Relaxed structures: Pn-3m SiC2N4(100) on F-43m CdTe(100)

1 cell of SiC2N4(100) on 2 of CdTe(100), with [001] along [001]; the film is strained by −1.7% and −1.7% in the plane and −1.2% along its normal. The learned potential PET-MAD placed the film on the substrate, for up to three pairs of terminations. DFT then relaxed up to 6 Å on each side of the interface, with the rest of the substrate held and the rest of the film rigid, and the same atoms of each slab alone.

The interface (12 C, 14 Cd, 24 N, 6 Si and 14 Te atoms), relaxed in r2SCAN+rVV10:
70
Lattice="4.6152 4.6152 0 -4.6152 4.6152 0 0 0 56" pbc="T T F"
Te -0.024 2.299 7.472
Cd 0.002 0.595 9.543
Cd 0.013 4.02 9.533
Te -2.304 4.622 11.057
Te 2.309 4.622 11.068
Cd -2.283 6.926 12.712
Cd 2.286 6.935 12.714
Te 0 2.308 14.335
Te 0 6.923 14.335
Cd 0 0 15.966
Cd 0 4.615 15.966
Te -2.308 4.615 17.598
Te 2.308 4.615 17.598
Cd -2.308 2.308 19.23
Cd 2.308 2.308 19.23
Te 0 2.308 20.861
Te 0 6.923 20.861
Cd 0 0 22.493
Cd 0 4.615 22.493
Te -2.308 4.615 24.125
Te 2.308 4.615 24.125
Cd -2.325 2.324 25.743
Cd -2.305 6.92 25.751
Te -0.013 2.24 27.345
Te 0.002 6.81 27.372
Cd -0.083 9.111 28.925
Cd 0.152 4.466 29.01
N 2.345 4.684 29.756
Te -2.298 5.069 30.451
C 2.379 5.516 30.644
N 2.469 6.311 31.57
Si -2.765 3.193 32.041
N 0.163 7.701 32.147
C -0.861 7.899 32.758
N 2.675 3.454 33.263
N -2.096 3.574 33.565
C -0.939 3.763 33.891
N 0.175 4.024 34.256
Si 1.771 3.657 34.672
N 2.391 4.966 35.548
N 1.807 2.23 35.558
C -2.513 5.89 36.23
C 2.089 5.914 36.228
N -2.227 4.944 36.919
N 1.776 6.844 36.935
Si -2.532 3.587 37.891
N -1.162 3.276 38.831
N 0.721 8.496 38.846
C -0.228 3.585 39.529
C -0.24 8.212 39.52
N 0.718 3.889 40.214
N -1.184 7.897 40.202
Si 2.081 3.593 41.168
N 1.807 2.23 42.119
N 2.391 4.966 42.109
C -2.513 5.89 42.791
C 2.089 5.914 42.789
N -2.227 4.944 43.48
N 1.776 6.844 43.497
Si -2.512 3.589 44.414
N -1.149 3.32 45.377
N -3.859 3.901 45.396
C -0.072 3.031 45.787
N 1.069 2.791 46.125
C -0.082 8.016 46.09
N -0.919 7.549 46.829
Si -2.36 6.759 47.05
N -2.485 5.419 47.945
C -1.392 4.783 48.294
N -0.442 4.155 48.57

The strained slab of Pn-3m SiC2N4(100) alone (12 C, 24 N and 6 Si atoms), relaxed in r2SCAN+rVV10:
42
Lattice="4.6152 4.6152 0 -4.6152 4.6152 0 0 0 30.72" pbc="T T F"
C -0.447 0.792 6.928
N -3.976 4.965 6.929
N 2.93 5.788 6.943
Si 2.163 6.927 7.772
N 0.536 6.762 8.001
C -0.362 7.362 8.561
N -1.689 3.406 8.791
C -0.504 3.589 9.029
N -1.285 7.896 9.099
N 0.63 3.86 9.297
Si 2.049 3.537 10.151
N 1.806 2.166 11.096
N 2.389 4.902 11.085
C -2.515 5.826 11.767
C 2.087 5.85 11.765
N -2.229 4.88 12.457
N 1.775 6.78 12.473
Si -2.534 3.523 13.428
N -1.164 3.212 14.369
N 0.719 8.431 14.384
C -0.23 3.521 15.066
C -0.242 8.148 15.058
N -1.186 7.833 15.739
N 0.716 3.824 15.751
Si 2.079 3.529 16.705
N 2.389 4.902 17.646
N 1.806 2.166 17.657
C -2.515 5.826 18.328
C 2.087 5.85 18.326
N -2.229 4.88 19.018
N 1.775 6.78 19.034
Si -2.514 3.525 19.951
N -1.151 3.256 20.915
N 0.755 8.452 20.934
C -0.074 2.967 21.324
C -0.084 7.952 21.627
N 1.067 2.727 21.663
N -0.921 7.484 22.366
Si -2.362 6.695 22.588
N -2.486 5.355 23.482
C -1.394 4.719 23.831
N -0.444 4.091 24.108

The interface (12 C, 14 Cd, 24 N, 6 Si and 14 Te atoms), relaxed in r2SCAN+rVV10:
70
Lattice="4.6152 4.6152 0 -4.6152 4.6152 0 0 0 53.76" pbc="T T F"
Cd 2.305 2.304 6.845
Te -0.323 2.311 6.881
Te 0.319 6.923 6.877
Cd 0 0.001 8.557
Cd 0 4.618 8.561
Te -2.309 4.63 10.207
Te 2.308 4.602 10.207
Cd -2.308 2.308 11.832
Cd 2.308 2.308 11.832
Te 0 2.308 13.464
Te 0 6.923 13.464
Cd 0 0 15.096
Cd 0 4.615 15.096
Te -2.308 4.615 16.728
Te 2.308 4.615 16.728
Cd -2.308 2.308 18.359
Cd 2.308 2.308 18.359
Te 0 2.308 19.991
Te 0 6.923 19.991
Cd 0 0 21.623
Cd 0 4.615 21.623
Te -2.281 4.391 23.267
Te 2.301 4.465 23.272
Cd -2.189 6.704 24.857
Cd 2.15 6.697 24.997
Te 0.155 1.762 26.636
Te -0.081 7.056 26.605
Cd 0.236 4.444 27.146
N 2.084 4.457 28.245
C 2.88 4.956 28.958
Si 0.68 1.058 29.186
N -3 4.228 29.193
N 3.729 5.466 29.734
C 1.256 7.828 29.778
N 1.527 2.184 30.099
N 0.893 6.801 30.292
C 1.369 3.228 30.701
N 1.294 4.23 31.355
Si 1.056 5.868 31.71
N -0.373 5.921 32.588
N 2.363 6.505 32.577
C -1.304 1.587 33.258
C -1.328 6.216 33.259
N -2.274 6.502 33.949
N -0.374 1.275 33.965
Si 0.984 1.582 34.92
N 0.674 2.951 35.861
N -3.338 4.835 35.876
C -3.621 3.874 36.55
C 0.982 3.886 36.559
N 1.285 4.831 37.244
N 0.679 7.545 37.232
Si 0.99 6.195 38.197
N -0.373 5.921 39.149
N 2.363 6.505 39.139
C -1.304 1.587 39.819
C -1.328 6.216 39.821
N -0.374 1.275 40.526
N -2.274 6.502 40.51
Si 0.986 1.601 41.444
N 0.717 2.964 42.407
N -3.317 4.87 42.426
C 0.428 4.042 42.817
C -3.818 4.032 43.12
N 0.188 5.183 43.155
N 0.33 7.81 43.858
Si -0.459 6.369 44.08
N -1.799 6.244 44.974
C 2.18 2.722 45.323
N 1.552 3.672 45.6
